Relaxed crystal structures

Sr2GaGeP (P21/m), relaxed in r2SCAN+rVV10:
{"group": "P2_1/m", "cell": {"a": 7.452, "b": 4.237, "c": 9.315, "beta": 107.44}, "sites": [["Sr", "2e", 0.1851, 0.25, 0.4021], ["Sr", "2e", 0.2316, 0.25, 0.9651], ["Ga", "2e", 0.5038, 0.25, 0.7345], ["Ge", "2e", 0.6853, 0.25, 0.301], ["P", "2e", 0.8238, 0.25, 0.8233]]}

Sr3HfCu2Sb4 (I-42d), relaxed in r2SCAN:
{"group": "I-42d", "cell": {"a": 11.117, "c": 9.746}, "sites": [["Hf", "4a", 0, 0, 0], ["Sr", "4b", 0, 0, 0.5], ["Sr", "8d", 0.2176, 0.25, 0.125], ["Cu", "8d", 0.5741, 0.25, 0.125], ["Sb", "16e", 0.2028, 0.9507, 0.1612]]}

Sr2TaCu3P4 (P42/mcm), relaxed in r2SCAN:
{"group": "P4_2/mcm", "cell": {"a": 5.551, "c": 12.573}, "sites": [["Ta", "2b", 0, 0, 0.25], ["Cu", "2d", 0.5, 0.5, 0.25], ["Cu", "4e", 0, 0.5, 0.25], ["Sr", "4j", 0.2556, 0.2556, 0.5], ["P", "8o", 0.2484, 0.2484, 0.1406]]}

Sr2TaCu3P4 (P-3m1), relaxed in r2SCAN+rVV10:
{"group": "P-3m1", "cell": {"a": 7.993, "c": 7.078}, "sites": [["Sr", "1a", 0, 0, 0], ["Sr", "3e", 0.5, 0, 0], ["Ta", "2d", "1/3", "2/3", 0.3879], ["Cu", "6i", 0.1668, 0.8332, 0.625], ["P", "2d", "1/3", "2/3", 0.7189], ["P", "6i", 0.167, 0.833, 0.2854]]}

SrB2C2 (P4/mbm), relaxed in r2SCAN+rVV10:
{"group": "P4/mbm", "cell": {"a": 5.388, "c": 4.068}, "sites": [["Sr", "2a", 0, 0, 0], ["B", "4h", 0.3603, 0.8603, 0.5], ["C", "4h", 0.1584, 0.6584, 0.5]]}

SrB2C2 (I4/mcm), relaxed in r2SCAN+rVV10:
{"group": "I4/mcm", "cell": {"a": 5.392, "c": 8.088}, "sites": [["Sr", "4a", 0, 0, 0.25], ["B", "8h", 0.3605, 0.8605, 0], ["C", "8h", 0.1585, 0.6585, 0]]}

Sr3Zn3As4 (I-43d), relaxed in r2SCAN+rVV10:
{"group": "I-43d", "cell": {"a": 9.671}, "sites": [["Sr", "12a", 0.375, 0, 0.25], ["Zn", "12b", 0.875, 0, 0.25], ["As", "16c", 0.0713, 0.0713, 0.0713]]}

Sr3Zn3Sb4 (I-43d), relaxed in r2SCAN:
{"group": "I-43d", "cell": {"a": 10.231}, "sites": [["Sr", "12a", 0.375, 0, 0.25], ["Zn", "12b", 0.875, 0, 0.25], ["Sb", "16c", 0.0749, 0.0749, 0.0749]]}

Sr3Cd3Sb4 (I-43d), relaxed in r2SCAN+rVV10:
{"group": "I-43d", "cell": {"a": 10.554}, "sites": [["Sr", "12a", 0.375, 0, 0.25], ["Cd", "12b", 0.875, 0, 0.25], ["Sb", "16c", 0.0778, 0.0778, 0.0778]]}

Li2Sr3SnSb4 (I-42d), relaxed in r2SCAN:
{"group": "I-42d", "cell": {"a": 10.838, "c": 9.89}, "sites": [["Sn", "4a", 0, 0, 0], ["Sr", "4b", 0, 0, 0.5], ["Sr", "8d", 0.1526, 0.25, 0.125], ["Li", "8d", 0.6294, 0.25, 0.125], ["Sb", "16e", 0.1879, 0.9373, 0.2039]]}

Sr2CaCd3Sb4 (I-42d), relaxed in r2SCAN:
{"group": "I-42d", "cell": {"a": 10.487, "c": 10.684}, "sites": [["Cd", "4a", 0, 0, 0], ["Ca", "4b", 0, 0, 0.5], ["Sr", "8d", 0.1326, 0.25, 0.125], ["Cd", "8d", 0.6188, 0.25, 0.125], ["Sb", "16e", 0.1755, 0.9219, 0.201]]}

BaSr2Cd3Sb4 (I-42d), relaxed in r2SCAN+rVV10:
{"group": "I-42d", "cell": {"a": 10.71, "c": 10.546}, "sites": [["Cd", "4a", 0, 0, 0], ["Ba", "4b", 0, 0, 0.5], ["Sr", "8d", 0.1168, 0.25, 0.125], ["Cd", "8d", 0.6311, 0.25, 0.125], ["Sb", "16e", 0.1711, 0.9243, 0.2013]]}

Sr3Zn3Sb4 (I-43d), relaxed in r2SCAN+rVV10:
{"group": "I-43d", "cell": {"a": 10.168}, "sites": [["Sr", "12a", 0.375, 0, 0.25], ["Zn", "12b", 0.875, 0, 0.25], ["Sb", "16c", 0.0756, 0.0756, 0.0756]]}
